Relaxed surfaces of Na3Ti8N12 (P-3m1)

Miller indices refer to the conventional cell with roughly a = 6.0 Å, c = 8.1 Å. A slab's termination, or an adsorbate's site, needn't be the most stable one. Unless it was free, the lattice is the bulk crystal's, which may come from another functional.

A (0001) slab (48 N, 12 Na and 32 Ti atoms), relaxed in r2SCAN:
92
Lattice="6.0412 0 0 0 10.4638 0 0 0 30.9855" pbc="T T F"
Na 1.572 8.061 7.647
Na 1.651 2.44 7.656
Na 5.856 5.228 7.661
N 4.53 0.879 9.246
N 0.02 3.491 9.169
N 3.012 3.482 9.221
N 1.484 6.121 9.156
N 4.526 6.094 9.233
N 0.021 8.715 9.227
N 3.01 8.716 9.238
N 1.514 0.872 9.25
Ti 6.026 1.733 10.11
Ti 4.505 4.341 10.115
Ti 1.518 4.372 10.114
Ti 3.03 6.971 10.096
Ti 1.509 9.619 10.146
Ti 4.533 9.589 10.059
Ti 3.046 1.724 10.157
Ti 6.026 6.996 10.154
N 4.531 2.619 11.445
N 0.006 5.233 11.449
N 3.015 5.227 11.446
N 4.532 7.838 11.44
N 0.003 0.004 11.467
N 3.022 0.006 11.456
N 1.511 2.628 11.462
N 1.502 7.837 11.46
Ti 0.004 3.491 12.743
Ti 3.022 8.717 12.743
Ti 1.498 0.872 12.803
Ti 4.543 0.86 12.798
Ti 3.013 3.498 12.801
Ti 1.517 6.103 12.793
Ti 4.524 6.096 12.795
Ti 0.004 8.732 12.796
N 3.022 1.746 13.722
N 6.04 1.761 13.683
N 1.497 4.354 13.686
N 4.543 4.355 13.679
N 3.023 6.99 13.678
N 6.04 6.974 13.721
N 1.525 9.582 13.681
N 4.517 9.582 13.678
Na 3.02 -0.001 15.493
Na 1.51 2.616 15.496
Na 4.53 2.616 15.489
Na 0 5.233 15.492
Na 1.511 7.848 15.493
Na 4.532 7.848 15.492
N 1.523 0.877 17.307
N 4.518 0.878 17.3
N 0.002 3.486 17.263
N 3.019 3.471 17.302
N 1.497 6.114 17.308
N 4.545 6.114 17.304
N 0.002 8.706 17.308
N 3.019 8.721 17.264
Ti 3.025 1.741 18.242
Ti 6.034 1.734 18.185
Ti 1.522 4.372 18.187
Ti 4.519 4.36 18.183
Ti 0.001 6.979 18.243
Ti 3.025 6.964 18.19
Ti 1.503 9.6 18.19
Ti 4.538 9.593 18.192
N 3.026 -0.001 19.537
N 6.036 0.005 19.539
N 1.511 2.613 19.541
N 4.532 2.604 19.524
N 0.002 5.226 19.529
N 3.024 5.228 19.518
N 1.512 7.858 19.546
N 4.522 7.859 19.526
Ti 0.026 3.508 20.828
Ti 4.53 6.077 20.839
Ti 3.005 8.699 20.832
Ti 1.484 0.89 20.871
Ti 4.539 0.86 20.872
Ti 3.005 3.499 20.876
Ti 1.512 6.106 20.926
Ti 0.009 8.724 20.89
N 1.509 4.353 21.739
N 4.535 4.36 21.735
N 6.03 6.98 21.748
N 3.041 1.741 21.816
N 6.033 1.75 21.764
N 3.041 6.981 21.758
N 1.505 9.602 21.752
N 4.505 9.575 21.83
Na 2.836 0.004 23.324
Na 4.672 2.791 23.33
Na 4.592 7.635 23.338

A (0001) slab (24 N, 6 Na and 16 Ti atoms), relaxed in r2SCAN with the first 19 atoms held:
46
Lattice="6.0412 0 0 -3.0206 5.2319 0 0 0 29.212" pbc="T T F"
N 0 0 11.451
N 3.021 0 11.451
N -1.51 2.616 11.451
N 1.51 2.616 11.451
Ti 0 3.488 12.74
Ti 1.5 0.866 12.797
Ti 4.541 0.866 12.797
Ti 3.021 3.499 12.797
N 3.021 1.744 13.719
N 0 1.759 13.679
N -1.497 4.352 13.679
N 1.497 4.352 13.679
Na 3.021 0 15.493
Na -1.51 2.616 15.493
Na 1.51 2.616 15.493
N 1.523 0.879 17.306
N 4.518 0.879 17.306
N 0 3.488 17.266
N 3.021 3.473 17.306
Na 3.021 0.009 7.633
Na 1.518 2.612 7.633
Na 4.523 2.612 7.633
N 1.519 0.877 9.203
N 4.522 0.877 9.203
N 0 3.488 9.158
N 3.021 3.478 9.203
Ti 0 1.723 10.141
Ti -1.528 4.37 10.141
Ti 1.528 4.37 10.141
Ti 3.021 1.744 10.22
Ti 0 1.733 18.212
Ti -1.52 4.365 18.212
Ti 1.52 4.365 18.212
Ti 3.021 1.744 18.26
N 0 0 19.489
N -1.507 2.618 19.505
N 1.507 2.618 19.505
N 0 5.228 19.505
Ti 1.512 0.873 20.902
Ti 4.529 0.873 20.902
Ti 0 3.488 20.887
Ti 3.021 3.486 20.902
N 0 1.746 21.698
N 3.021 1.744 21.702
N -1.509 4.359 21.698
N 1.509 4.359 21.698

A (10-11) slab (36 N, 9 Na and 24 Ti atoms), relaxed in r2SCAN with the first 23 atoms held:
69
Lattice="6.0412 0 0 3.0206 9.6282 0 0 0 26.3132" pbc="T T F"
N 6.041 0.533 11.802
N 3.021 0.558 11.836
Na 1.51 2.521 12.068
Na 4.531 2.521 12.068
Ti 4.521 5.735 12.064
Ti 7.561 5.735 12.064
N 3.021 7.335 12.068
N 6.041 7.335 12.068
Ti 4.521 8.936 12.072
Ti 7.561 8.936 12.072
N 3.021 4.509 12.334
N 6.041 4.484 12.3
N 4.544 8.727 14.017
N 7.539 8.727 14.017
Ti 6.041 7.469 14.232
Na 3.021 1.099 14.264
Ti 6.041 4.304 14.274
Ti 3.021 4.358 14.296
N 4.531 5.914 14.264
N 7.552 5.914 14.264
Ti 3.021 7.523 14.254
N 1.523 3.1 14.511
N 4.518 3.1 14.511
N 3.021 3.217 7.259
N 6.041 3.356 7.476
Na 4.495 5.313 7.519
Na 7.588 5.313 7.519
N 6.041 0.514 7.701
Ti 1.489 2.182 7.703
Ti 4.552 2.182 7.703
N 3.021 0.51 7.77
N 3.021 7.381 7.915
N 6.041 7.406 7.906
Ti 4.53 8.704 7.938
Ti 7.553 8.704 7.938
N 1.492 2.008 9.655
N 4.55 2.008 9.655
Na 6.041 3.967 9.839
N 4.528 8.763 9.849
N 7.555 8.763 9.85
Ti 3.021 0.842 9.878
Ti 6.041 0.783 9.89
Ti 3.021 7.083 9.864
Ti 6.041 7.13 9.885
N 4.547 5.917 10.11
N 7.536 5.917 10.11
N 6.048 7.328 16.241
N 3.031 7.347 16.273
Ti 1.481 2.842 16.373
Ti 4.522 2.824 16.388
Ti 4.548 6.135 16.44
Na 7.59 9.294 16.375
N 3.025 4.444 16.499
N 6.045 4.449 16.505
Ti 7.557 6.161 16.461
Na 4.514 9.287 16.5
N 3.011 1.588 16.724
N 6.014 1.619 16.769
Ti 3.031 4.573 18.416
Ti 6.067 4.622 18.433
N 4.534 5.788 18.4
N 7.579 5.8 18.448
Ti 2.805 1.579 18.668
Ti 6.178 1.632 18.694
N 1.498 3.069 18.681
N 4.492 3.098 18.914
N 1.443 0.349 19.006
Na 3.497 7.752 19.119
N 4.48 1.848 19.618

A (10-12) slab (48 N, 12 Na and 32 Ti atoms), relaxed in r2SCAN with the first 35 atoms held:
92
Lattice="6.0412 0 0 0 13.222 0 0 0 27.6539" pbc="T T F"
N 1.51 5.341 11.519
N 4.531 5.341 11.519
Na 1.51 11.952 11.519
Na 4.531 11.952 11.519
Ti 3.021 6.819 12.006
Ti 0 6.863 12.045
N 1.523 8.078 12.221
N 4.518 8.078 12.221
N 0 0.505 12.39
N 3.021 0.517 12.431
Ti 1.52 1.763 12.583
Ti 4.521 1.763 12.583
N 0 3.271 13.119
N 3.021 3.271 13.119
Na 3.021 9.882 13.119
Ti 1.52 4.779 13.654
Ti 4.521 4.779 13.654
N 0 6.038 13.847
N 3.021 6.025 13.807
N 1.523 11.687 14.016
N 4.518 11.687 14.016
Ti 0 12.901 14.193
Ti 3.021 12.945 14.231
N 1.51 1.201 14.718
N 4.531 1.201 14.718
Na 1.51 7.812 14.718
Na 4.531 7.812 14.718
Ti 0 2.679 15.205
Ti 3.021 2.723 15.243
N 1.497 3.937 15.419
N 4.544 3.937 15.419
N 0 9.599 15.629
N 3.021 9.586 15.588
Ti 1.5 10.844 15.781
Ti 4.541 10.844 15.781
N 1.513 6.84 7.667
N 4.528 6.84 7.667
Ti 0 7.986 8.047
Ti 3.021 7.986 8.038
N 1.471 9.533 8.325
N 4.57 9.533 8.325
Na 1.578 2.946 8.445
Na 4.463 2.946 8.445
N 3.021 13.065 8.556
Ti 0 10.858 8.804
Ti 3.021 10.821 8.899
N 1.83 12.43 8.882
N 4.211 12.43 8.882
N 0 4.619 9.165
N 3.021 4.629 9.181
Ti 1.508 5.846 9.336
Ti 4.533 5.846 9.336
N 0 7.465 9.912
N 3.021 7.471 9.894
Na 0 0.73 9.977
Ti 1.499 8.92 10.523
Ti 4.543 8.92 10.523
N 0 10.312 10.553
N 3.021 10.226 10.673
N 1.497 2.592 10.797
N 4.544 2.592 10.797
Ti 3.021 3.815 11.046
Ti 0 3.844 11.059
Na 0 5.709 16.277
N 0 12.336 16.372
N 3.021 12.323 16.355
Ti 1.474 0.687 16.853
Ti 4.567 0.687 16.853
N 0 1.903 17.06
N 3.021 1.903 17.091
N 1.514 7.486 17.161
N 4.528 7.486 17.161
Ti 0 8.694 17.312
Ti 3.021 8.701 17.318
Na 1.542 3.784 17.887
Na 4.5 3.784 17.887
N 1.523 10.234 17.975
N 4.518 10.234 17.975
Ti 3.021 11.842 18.211
Ti 0 11.849 18.56
N 1.55 12.99 18.649
N 4.491 12.99 18.649
N 0 5.488 18.759
N 3.021 5.49 18.939
Ti 1.514 6.605 18.914
Ti 4.527 6.605 18.914
N 0 8.209 19.446
Na 3.021 1.289 19.62
N 3.021 8.334 19.636
Ti 1.395 9.525 19.736
Ti 4.647 9.525 19.736
N 0 10.743 20.274

A (20-21) slab (60 N, 15 Na and 40 Ti atoms), relaxed in r2SCAN with the first 42 atoms held:
115
Lattice="6.0412 0 0 3.0206 16.991 0 0 0 27.0071" pbc="T T F"
Ti 1.52 0.687 11.553
Ti 4.521 0.687 11.553
Ti 3.021 9.177 11.569
Ti 6.041 9.235 11.576
N 1.497 8.075 12.109
N 4.544 8.075 12.109
N 3.021 16.53 12.104
N 6.041 16.564 12.131
Na 6.041 6.079 12.388
Na 4.531 14.575 12.388
Na 7.552 14.575 12.388
N 3.021 12.585 12.645
N 1.497 4.083 12.666
N 4.544 4.083 12.666
N 6.041 12.619 12.671
Ti 6.041 2.923 13.199
Ti 3.021 2.981 13.206
Ti 4.521 11.471 13.222
Ti 7.561 11.471 13.222
N 1.51 1.429 13.632
N 4.531 1.429 13.632
N 3.021 9.924 13.632
N 6.041 9.924 13.632
Ti 1.52 8.377 14.042
Ti 4.521 8.377 14.042
Ti 3.021 16.867 14.058
Ti 6.041 16.925 14.065
N 6.041 7.229 14.593
N 3.021 7.263 14.619
N 4.544 15.765 14.598
N 7.539 15.765 14.598
Na 1.51 5.274 14.877
Na 4.531 5.274 14.877
Na 6.041 13.769 14.877
N 6.041 3.284 15.134
N 3.021 3.318 15.16
N 4.544 11.773 15.155
N 7.539 11.773 15.155
Ti 1.5 2.17 15.711
Ti 4.541 2.17 15.711
Ti 6.041 10.613 15.688
Ti 3.021 10.671 15.695
Na 3.021 7.122 6.748
N 1.529 5.588 7.622
N 4.513 5.588 7.622
N 6.037 14.063 7.594
Na 4.608 15.932 7.627
Na 7.449 15.931 7.679
N 3.017 14.223 7.777
Ti 6.041 4.685 8.229
Ti 3.021 4.598 8.253
Ti 4.52 13.145 8.276
Ti 7.556 13.143 8.275
N 1.517 3.049 8.729
N 4.525 3.05 8.729
N 3.019 11.543 8.69
N 6.04 11.547 8.761
Ti 3.02 1.749 9.308
Ti 6.042 1.787 9.301
Ti 4.538 10.229 9.296
Ti 7.545 10.229 9.296
N 1.5 0.461 9.576
N 4.543 0.463 9.579
N 3.02 8.94 9.601
N 6.041 8.966 9.624
Na 1.518 7.003 9.749
Na 4.523 7.003 9.749
Na 3.029 15.436 9.94
N 3.021 5.015 10.171
N 6.041 5.048 10.195
N 4.515 13.491 10.207
N 7.565 13.492 10.206
Ti 1.519 3.941 10.739
Ti 4.523 3.941 10.739
Ti 3.019 12.365 10.731
Ti 6.04 12.414 10.709
N 3.02 2.259 11.14
N 6.042 2.264 11.134
N 4.525 10.763 11.135
N 7.558 10.763 11.136
N 3.026 0.576 16.17
N 6.04 0.581 16.175
N 4.538 9.095 16.183
N 7.546 9.094 16.182
Ti 3.021 7.516 16.507
Ti 6.042 7.453 16.52
Ti 4.515 15.958 16.485
Ti 7.561 15.958 16.491
N 1.52 6.43 17.146
N 4.523 6.43 17.145
N 6.052 14.866 17.135
N 3.009 14.901 17.193
Na 7.606 12.874 17.388
N 1.526 2.373 17.684
N 4.522 2.366 17.651
N 3.02 10.921 17.695
N 6.045 10.907 17.664
Na 4.524 12.873 17.687
Na 3.021 4.342 17.786
Ti 3.02 1.196 17.997
Ti 6.046 1.244 18.007
Ti 4.529 9.725 18.004
Ti 7.555 9.727 18.004
N 3.023 8.341 18.62
N 4.541 16.814 18.618
N 6.042 8.44 18.851
N 7.552 16.921 18.875
Ti 1.686 6.91 19.032
Ti 4.359 6.909 19.031
Ti 5.87 15.4 19.029
Ti 3.208 15.424 19.06
N 3.022 5.863 19.688
N 4.543 14.338 19.679
N 6.043 7.466 19.862
N 7.547 15.93 19.875
